Relaxed structures: amorphous Ge48Sb18Te21S13

A learned potential made each cell by melting and quenching, and DFT then relaxed it at 0 K.

A cell of the glass, with its volume free (48 Ge, 13 S, 18 Sb and 21 Te atoms), relaxed in r2SCAN+rVV10:
100
Lattice="14.1064 0 0 0 14.1064 0 0 0 14.1064" pbc="T T T"
Te 12.307 5.43 0.091
Ge 0.27 10.599 0.225
Ge 4.685 0.762 0.412
Ge 3.16 2.693 0.508
Ge 3.561 12.677 0.588
Ge 7.53 6.886 0.653
Sb 9.967 7.983 1.07
Ge 0.278 0.746 1.394
Ge 7.255 11.152 1.422
Ge 1.288 12.543 1.626
S 12.643 9.949 1.735
Te 11.896 1.138 2.018
Ge 4.196 8.952 1.984
Sb 9.094 3.303 2.171
Ge 4.931 11.304 2.208
Sb 8.275 13.518 2.16
Ge 11.053 11.609 2.347
Ge 6.078 0.891 2.459
Sb 5.675 6.638 2.595
Ge 9.112 9.979 2.573
Ge 2.387 5.384 2.727
Te 1.657 8.369 2.693
S 3.132 2.936 2.794
Sb 6.339 3.562 2.811
Ge 0.997 2.197 3.295
Sb 10.276 5.602 3.462
Te 13.912 4.549 3.556
Ge 12.652 13.196 3.584
Ge 13.524 9.802 3.993
Ge 7.871 6.875 4.199
Te 1.801 12.333 4.251
S 5.145 0.38 4.437
S 12.482 7.787 4.374
Sb 4.571 12.08 4.748
S 3.376 5.556 4.782
Te 8.299 9.382 5.003
Ge 2.28 7.538 5.324
S 4.238 8.861 5.442
Ge 6.812 3.549 5.457
S 11.387 13.67 5.496
Te 8.903 2.014 5.666
Te 1.239 1.33 5.771
Ge 10.403 4.178 5.813
S 7.204 5.779 6.197
Ge 11.556 11.325 6.172
Sb 0.555 4.079 6.487
Sb 11.171 8.159 6.489
Te 4.926 2.617 6.971
Ge 12.81 0.529 7.22
Ge 9.325 5.854 7.347
Ge 4.839 8.325 7.531
Sb 7.269 12.642 7.497
Sb 12.155 3.302 7.605
Sb 0.542 9.193 7.615
Ge 9.788 11.845 7.862
Te 13.344 11.689 8.128
Te 2.903 6.325 8.245
Te 13.038 6.857 8.179
Sb 7.582 8.552 8.589
Ge 2.871 12.427 8.563
S 4.276 10.356 8.719
Ge 4.686 4.408 8.829
Te 8.56 3.9 9.076
Sb 8.03 0.656 9.281
Ge 1.111 3.115 9.287
Te 10.166 9.712 9.308
Ge 6.424 10.879 9.314
S 4.529 13.896 9.33
Te 10.734 13.85 9.326
S 0.462 1.061 10.009
Ge 1.453 9.039 10.18
S 3.279 3.249 10.273
Ge 6.589 4.886 10.412
Ge 3.359 7.474 10.688
S 0.127 4.687 10.884
Ge 7.253 7.213 10.889
Ge 3.822 1.093 11.021
Te 1.859 11.551 11.056
Te 9.906 6.916 11.175
Te 11.187 2.673 11.549
Ge 6.284 11.764 11.64
Ge 7.576 13.845 11.771
Ge 1.61 0.348 11.889
Te 13.67 8.32 11.882
Ge 5.84 1.329 12.433
Sb 1.495 6.306 12.369
Ge 6.404 3.721 12.615
Ge 4.001 11.303 12.647
Ge 13.357 3.557 12.708
Ge 10.222 4.841 12.705
Sb 10.081 9.852 12.891
Te 13.002 12.455 12.897
Ge 6.429 8.182 13.012
Ge 7.513 10.354 13.191
Sb 3.853 8.693 13.432
Ge 1.021 2.072 13.587
Te 4.286 4.891 13.695
Sb 9.366 0.349 13.768
Ge 8.223 4.601 14.094
Ge 10.705 12.178 14.052

A cell of the glass, with its volume free (48 Ge, 13 S, 18 Sb and 21 Te atoms), relaxed in r2SCAN+rVV10:
100
Lattice="14.2191 0 0 0 14.2191 0 0 0 14.2191" pbc="T T T"
Ge 0.736 8.681 0.084
Ge 13.623 0.237 0.495
Ge 11.432 1.456 0.464
Sb 8.38 11.11 0.477
Ge 0.857 3.197 0.802
Ge 4.844 7.501 0.786
Ge 12.053 11.091 0.946
Ge 4.386 9.914 1.032
Sb 12.436 3.774 1.408
Sb 2.341 6.749 1.473
Ge 8.476 8.7 1.618
Ge 9.984 4.972 1.743
Ge 10.518 7.369 1.729
S 13.592 9.652 1.87
Te 6.079 11.636 2.188
Ge 10.153 12.202 2.23
Te 5.055 3.909 2.439
Ge 10.295 0.462 2.459
S 2.735 10.187 2.572
Te 7.623 0.517 2.801
Ge 0.002 0.475 2.938
Ge 2.171 3.339 2.942
Ge 5.372 6.461 2.973
Ge 12.41 8.039 3.1
S 2.31 0.92 3.175
S 13.825 6.327 3.212
Ge 13.205 2.552 3.801
Ge 7.17 2.946 3.866
Ge 9.432 3.945 3.927
Ge 7.94 8.611 4.007
S 9.587 11.362 4.22
Te 13.725 12.465 4.218
S 7.17 6.46 4.294
S 3.647 7.016 4.345
Ge 3.747 9.311 4.402
Ge 6.129 10.194 4.634
Sb 10.875 1.744 4.788
Ge 0.773 3.743 5.063
Te 12.135 8.99 5.502
Ge 8.001 14.052 5.479
Sb 2.948 0.176 5.555
Ge 14.09 6.167 5.575
Ge 9.728 8.04 5.655
Ge 9.814 5.524 5.786
Ge 10.36 12.801 5.945
Te 6.59 2 6.229
S 11.98 4.836 6.218
Te 1.918 10.012 6.169
Ge 6.761 11.991 6.249
Ge 0.526 13.415 6.428
Ge 2.277 2.532 6.72
Sb 2.448 6.321 6.936
Te 4.315 4.172 7.096
Te 13.184 1.116 7.35
Te 6.234 8.257 7.371
Ge 8.845 11.386 7.49
Te 4.849 12.379 7.999
Sb 8.916 8.769 8.115
Te 8.908 4.825 8.152
Ge 2.807 8.678 8.275
Ge 0.746 11.719 8.333
S 0.837 5.167 8.485
Sb 11.699 4.75 8.73
Ge 1.093 1.589 8.797
Ge 4.89 9.898 8.904
Te 12.311 11.268 8.869
Te 8.276 0.727 9.25
Te 12.083 7.523 9.338
Ge 5.52 1.568 9.526
Sb 8.415 12.25 10.016
Te 1.782 13.534 9.987
Ge 0.14 6.528 10.148
Te 11.962 1.006 10.436
Ge 1.76 8.321 10.5
S 3.166 3.33 10.711
Te 6.731 3.667 10.783
Sb 11.185 12.577 11.042
Ge 1.016 2.647 11.054
Te 3.968 7.123 11.247
Ge 5.071 9.491 11.372
Ge 8.44 1.911 11.674
Ge 13.945 4.657 11.671
Sb 5.128 14.01 11.653
Sb 9.94 6.195 11.945
Te 7.534 8.761 11.884
Sb 1.066 10.359 12.065
Ge 10.799 2.259 12.398
Sb 4.234 3.714 12.93
Ge 11.811 4.481 12.882
Sb 3.659 11.215 12.935
S 13.403 7.315 13.234
Ge 1.131 1.386 13.309
Te 7.36 0.288 13.35
S 11.011 10.067 13.371
Sb 1.757 5.105 13.501
Ge 11.268 7.808 13.663
Sb 3.712 0.997 13.887
Sb 8.208 4.877 13.964
S 13.53 12.324 14.008
Ge 7.171 7.349 14.143

A cell of the glass, with its volume free (48 Ge, 13 S, 18 Sb and 21 Te atoms), relaxed in r2SCAN+rVV10:
100
Lattice="14.1437 0 0 0 14.1437 0 0 0 14.1437" pbc="T T T"
Ge 9.892 4.307 0.26
Ge 7.926 0.463 0.541
Sb 7.875 6.085 0.516
Te 12.797 0.009 0.645
Ge 3.999 0.291 0.642
S 13.873 10.684 0.651
Te 10.016 10.56 0.773
Ge 0.503 7.192 0.932
Ge 5.95 1.793 1.071
Ge 3.513 5.038 1.096
Ge 2.47 12.437 1.333
Ge 13.77 3.807 1.468
Ge 12.163 11.766 1.657
Te 4.458 7.337 2.039
Ge 10.561 8.081 2.006
Ge 6.771 10.909 1.981
Ge 1.365 2.13 2.101
Ge 0.217 9.209 2.294
Te 11.284 3.905 2.485
Sb 8.756 12.87 2.535
Ge 10.621 1.065 2.596
S 0.281 5.662 2.574
Sb 4.561 12.064 3.045
Ge 3.18 3.515 3.126
S 7.847 5.248 3.133
S 1.017 12.537 3.238
Ge 5.408 2.373 3.396
S 12.335 8.843 3.354
Ge 6.332 6.756 3.834
Ge 0.798 0.53 3.972
Sb 7.366 9.234 4.125
Ge 12.138 11.942 4.179
Ge 4.727 0.204 4.394
Ge 1.348 9.722 4.454
Te 8.655 0.922 4.585
Te 12.351 0.431 4.706
Ge 7.356 3.333 4.736
S 10.023 11.609 4.862
S 13.968 3.24 4.985
S 1.359 7.538 5.097
Ge 3.479 10.824 5.103
Ge 1.925 4.425 5.241
Sb 13.143 6.82 5.385
Ge 9.909 9.32 5.48
Ge 2.658 0.588 5.694
Sb 4.632 5.767 5.676
Ge 13.69 10.789 5.761
Ge 5.507 9.685 5.951
Te 6.044 13.857 6.708
Ge 2.959 2.741 6.879
Te 10.423 3.326 6.904
Sb 5.691 3.488 7.111
Ge 13.267 2.893 7.171
Te 12.567 8.924 7.194
Sb 2.939 12.526 7.167
Ge 4.893 7.775 7.373
S 9.356 6.86 7.518
Ge 6.552 11.358 7.452
Ge 8.815 10.323 7.591
Te 0.119 12.453 7.639
Te 13.779 5.501 7.899
Sb 2.561 8.884 7.967
Ge 9.398 4.919 8.682
Te 10.892 11.348 8.835
Te 8.568 0.972 9.013
Ge 8.392 8.324 8.988
Sb 1.513 2.622 9.132
Ge 6.901 4.808 9.271
Ge 1.659 6.762 9.293
Ge 6.236 7.213 9.334
Sb 5.249 11.711 9.803
Te 2.264 0.034 9.99
Ge 10.42 13.582 10.059
Ge 3.494 9.599 10.344
Sb 3.143 4.722 10.421
Te 11.311 6.053 10.447
Ge 6.585 0.112 10.503
Te 12.639 0.913 10.719
S 5.013 1.729 10.712
Ge 5.627 3.839 11.182
Te 0.39 8.203 11.247
Sb 9.522 8.042 11.44
Sb 4.801 7.59 11.559
Ge 1.721 10.541 11.825
Te 7.112 10.775 11.831
S 7.963 6.245 12.028
Ge 0.677 13.599 12.114
S 10.021 12.918 12.19
Ge 6.884 13.32 12.794
Ge 11.137 0.62 12.875
Sb 13.978 3.993 12.932
Sb 9.049 2.232 12.984
Ge 11.672 5.309 12.992
Sb 1.987 6.07 13.04
S 4.67 12.978 13.171
Te 2.023 1.647 13.623
Ge 5.754 9.123 13.701
Sb 5.805 4.143 13.971
Te 12.194 7.71 13.954
Te 3.061 9.727 14.05

A cell of the glass, with its volume free (48 Ge, 13 S, 18 Sb and 21 Te atoms), relaxed in r2SCAN+rVV10:
100
Lattice="14.194 0 0 0 14.194 0 0 0 14.194" pbc="T T T"
S 7.771 9.769 0.089
Ge 11.301 7.101 0.265
Te 11.578 9.643 0.54
Ge 0.566 0.023 1.021
Sb 3.51 2.58 1.137
S 9.208 6.546 1.059
Te 0.025 11.587 1.323
Sb 6.12 3.745 1.437
Te 1.305 6.444 1.397
Ge 6.304 13.844 1.417
Sb 3.601 13.625 1.509
Te 9.686 1.424 2.034
Te 12.46 3.673 2.095
Ge 12.877 6.29 2.096
Te 4.104 10.567 2.111
S 7.15 12.028 2.627
Ge 7.035 1.596 2.681
Ge 2.244 4.233 2.783
Ge 10.428 9.814 2.874
Ge 1.595 10.522 3.082
Sb 9.69 12.362 3.067
Sb 6.227 7.673 3.196
Sb 9.462 4.248 3.408
Ge 1.311 8.119 3.538
Te 14.19 0.514 3.762
Ge 0.204 3.169 3.801
Ge 8.755 8.294 3.961
Ge 2.499 13.695 3.997
Sb 6.203 4.895 4.071
Ge 13.255 7.386 4.372
Ge 3.584 5.144 4.617
Te 12.304 9.837 4.732
Ge 4.428 10.901 4.764
Ge 6.34 12.54 4.83
Ge 5.978 0.818 4.88
Te 10.103 6.441 5.153
Ge 2.911 7.407 5.307
Ge 2.057 11.588 5.329
Ge 8.613 11.705 5.399
Ge 3.548 1.088 5.521
S 10.812 1.185 5.577
Ge 9.275 2.862 5.655
Sb 5.286 8.548 5.764
S 8.493 9.525 5.911
Ge 2.753 3.387 6.077
Ge 0.276 3.81 6.188
Ge 13.732 6.211 6.581
Ge 7.341 1.699 6.71
S 9.905 12.593 7.015
Sb 0.106 13.615 7.19
Ge 1.615 7.228 7.435
S 10.171 3.868 7.532
Ge 11.311 1.926 7.656
Ge 13.716 2.031 7.723
Te 6.775 5.5 7.723
Sb 2.968 13.678 7.675
Ge 8.426 14.048 8.031
Sb 11.569 6.509 8.164
Sb 1.068 9.805 8.202
Ge 6.007 3.107 8.309
Ge 3.534 3.409 8.351
Te 11.981 9.373 8.401
Sb 9.076 10.624 8.954
Te 6.701 12.406 9.005
Te 3.791 10.153 9.084
Ge 2.671 1.426 9.457
Sb 2.327 5.479 9.454
Sb 4.927 6.777 9.483
Te 10.264 0.642 9.688
Ge 0.284 1.638 10.031
Sb 13.379 13.379 9.963
Te 7.389 8.626 10.225
S 6.607 2.18 10.308
S 8.985 4.974 10.696
Sb 13.044 5.638 10.659
Ge 0.482 9.738 10.865
Ge 11.032 3.765 10.969
Ge 3.849 12.211 10.968
Ge 12.158 9.554 11.065
Te 10.296 11.405 11.446
Ge 9.065 7.115 11.548
Ge 3.881 8.685 11.599
Sb 4.023 1.363 11.738
Ge 5.631 5.266 11.687
Te 1.17 12.133 11.691
Ge 11.505 7.324 11.946
Ge 7.5 3.557 12.029
S 1.62 8.288 12.125
Te 3.328 4.104 12.219
Ge 14.111 2.15 12.448
Ge 6.991 10.9 12.355
S 4.436 10.721 12.725
S 1.807 0.956 12.949
S 11.137 3.923 13.326
Te 7.285 13.582 13.277
Te 12.447 0.296 13.475
Ge 9.978 1.721 13.492
Ge 13.469 4.351 13.499
Ge 7.924 7.632 13.707
Te 5.431 6.807 13.827

A cell of the glass, with its volume free (48 Ge, 13 S, 18 Sb and 21 Te atoms), relaxed in r2SCAN+rVV10:
100
Lattice="14.0963 0 0 0 14.0963 0 0 0 14.0963" pbc="T T T"
Ge 9.582 1.129 0.077
S 0.746 1.814 0.126
Te 7.062 11.728 0.1
Ge 7.952 8.768 0.411
Ge 4.158 4.78 0.529
Ge 13.174 3.483 0.729
Ge 9.403 12.763 1.02
Sb 6.652 1.485 1.139
Sb 3.176 12.82 1.267
Te 10.716 5.908 1.714
Ge 3.335 8.136 1.807
Ge 1.866 0.949 1.884
Sb 13.531 7.794 1.994
Sb 1.38 9.955 2.026
Te 11.103 2.066 2.1
Ge 2.096 4.616 2.052
Te 6.212 4.405 2.226
Sb 12.195 13.498 2.281
Ge 9.516 8.268 2.401
Sb 5.711 9.037 2.619
Sb 11.68 9.937 2.579
S 0.011 4.112 2.759
S 3.16 2.575 2.923
Ge 6.522 0.133 3.393
Ge 0.041 0.66 3.485
Ge 2.836 6.407 3.525
Ge 8.686 13.048 3.486
Ge 4.452 12.867 3.582
Sb 9.515 4.839 4.088
S 8.393 10.883 4.137
Ge 4.904 5.372 4.333
Ge 4.513 10.587 4.457
Ge 8.688 7.339 4.614
Ge 13.322 7.218 4.667
Ge 6.22 7.367 4.658
Sb 1.877 10.093 4.868
Ge 6.448 1.872 5.146
Ge 2.679 2.199 5.164
Sb 10.307 0.087 5.398
Ge 1.637 7.473 5.391
Ge 3.108 13.871 5.372
Sb 12.089 4.933 5.517
Te 12.118 9.372 5.515
Te 0.547 13.1 5.483
Sb 14.084 2.016 5.752
Te 8.883 2.428 6.256
Sb 4.653 3.617 6.425
Ge 8.035 10.607 6.373
Ge 5.515 10.495 6.725
Ge 5.284 8.039 6.881
Te 6.159 13.962 6.866
Sb 9.278 8.256 7.06
Ge 2.99 7.18 7.474
Sb 9.317 12.655 7.636
Sb 3.548 0.121 7.958
Te 11.255 5.782 8.046
Te 12.053 11.839 7.966
Ge 2.987 4.849 8.239
Te 7.064 6.771 8.269
Ge 4.017 11.613 8.439
Te 0.508 4.062 8.543
Te 1.573 10.741 8.555
Ge 9.056 1.505 8.909
Ge 12.444 0.295 8.977
Ge 11.173 3.242 9.123
Ge 2.221 8.372 9.507
Ge 11.821 9.485 9.567
Ge 6.888 0.591 9.996
S 6.975 12.366 9.977
S 0.297 7.583 10.244
Te 0.76 13.973 10.238
Te 8.755 3.887 10.3
S 3.892 5.018 10.324
S 4.767 1.226 10.419
Te 9.176 9.653 10.45
Ge 0.836 2.492 10.619
S 10.858 13.929 10.702
Ge 4.877 11.739 10.759
S 5.544 9.621 11.343
S 12.823 10.633 11.327
Te 12.566 3.182 11.625
Ge 3.544 8.667 11.65
Ge 2.536 3.987 11.812
Ge 8.867 12.135 11.762
Ge 3.757 13.761 11.88
S 7.65 0.609 12.152
Ge 13.995 8.809 12.28
Te 11.477 6.871 12.36
Ge 11.571 0.792 12.606
Te 2.079 10.512 12.67
Ge 8.021 2.806 12.853
Ge 9.893 8.912 12.888
S 4.123 3.074 13.167
Te 7.346 6.522 13.225
Ge 9.676 5.119 13.337
Te 1.156 5.802 13.326
Sb 11.263 11.184 13.635
Ge 3.539 7.025 13.658
Sb 13.402 13.226 13.734
Ge 5.267 13.782 13.882

A cell of the glass, with its volume free (48 Ge, 13 S, 18 Sb and 21 Te atoms), relaxed in r2SCAN+rVV10:
100
Lattice="14.1213 0 0 0 14.1213 0 0 0 14.1213" pbc="T T T"
Sb 5.086 0.988 0.036
Te 1.989 6.593 0.202
Sb 4.022 10.692 0.235
S 8.552 3.117 0.741
Ge 13.62 10.595 1.049
Ge 7.688 11.741 0.997
S 12.473 7.02 1.081
Te 0.258 3.733 1.281
Ge 11.923 4.811 1.277
S 5.607 4.832 1.434
Ge 7.208 1.505 1.588
Te 0.341 12.964 1.825
Ge 3.728 5.926 2.044
Te 11.164 10.369 1.969
Ge 0.297 7.051 2.229
S 6.811 10.121 2.3
Ge 8.397 13.611 2.339
Sb 10.971 0.005 2.524
S 0.674 9.348 2.634
Te 4.101 0.453 2.652
S 4.138 8.031 2.784
Ge 3.563 11.903 2.816
Te 8.866 6.412 3.1
Sb 13.729 2.006 3.424
Ge 6.753 4.902 3.419
Ge 9.925 2.34 3.553
Ge 10.84 4.688 3.588
Ge 2.256 2.18 3.832
Ge 7.44 2.561 3.779
Ge 5.788 11.368 3.898
Ge 2.939 4.626 3.953
Ge 0.91 5.913 4.445
Ge 14.092 10.921 4.57
Ge 7.401 13.154 4.563
Sb 9.647 9.459 4.669
S 11.776 8.118 4.807
S 2.303 11.572 4.831
Ge 4.112 7.805 5.023
Sb 5.946 1.122 5.451
Sb 5.065 5.322 5.473
Sb 13.711 3.934 5.597
S 10.655 11.463 5.731
S 2.611 1.221 5.799
Ge 10.639 1.654 5.876
Te 5.685 9.699 5.937
Ge 1.805 7.557 6.008
Te 12.961 0.407 6.139
Sb 10.747 4.377 6.527
Ge 8.606 12.22 6.561
Ge 0.338 9.415 6.675
Ge 11.178 7.183 6.8
Sb 8.674 7.958 6.966
Ge 2.392 12.695 7.092
Ge 1.11 2.254 7.257
Ge 7.496 1.925 7.446
Sb 7.918 4.572 7.446
Ge 9.338 0.346 7.495
Te 5.076 12.688 7.695
Te 3.214 4.191 8.194
Ge 2.445 6.74 8.241
Ge 12.906 8.223 8.243
Sb 12.779 12.896 8.541
Te 1.841 10.405 8.638
Sb 9.298 10.393 8.8
Ge 4.083 8.594 8.998
S 6.041 2.045 9.28
Te 10.069 4.334 9.305
Ge 10.495 0.122 9.595
Te 13.385 3.287 9.598
Te 6.819 7.034 9.662
Te 0.278 6.706 9.773
Ge 11.551 9.466 9.946
Ge 5.106 14.102 9.892
Ge 12.766 0.821 10.264
Te 2.629 0.887 10.548
Ge 7.679 9.34 10.583
Ge 9.151 12.469 10.706
Sb 2.238 3.727 10.79
S 5.836 10.6 10.801
Ge 7.3 3.343 10.917
Sb 12.795 11.437 11.281
Ge 6.664 12.672 11.338
Te 3.422 8.088 11.596
Te 11.125 7.668 11.799
S 8.036 1.35 11.901
Ge 5.584 6.66 11.929
Te 4.899 4.128 12.262
Sb 2.263 11.706 12.335
Ge 13.609 3.551 12.415
Ge 10.631 12.268 12.649
Ge 13.252 1.035 12.701
Te 10.966 4.249 12.684
Ge 8.875 8.687 12.652
Sb 0.31 9.644 12.808
Ge 9.673 2 13.299
Sb 1.469 0.039 13.626
Ge 5.844 12.565 13.707
Ge 11.257 0.196 13.935
Te 7.325 6.998 13.883
Ge 9.563 10.607 14.046
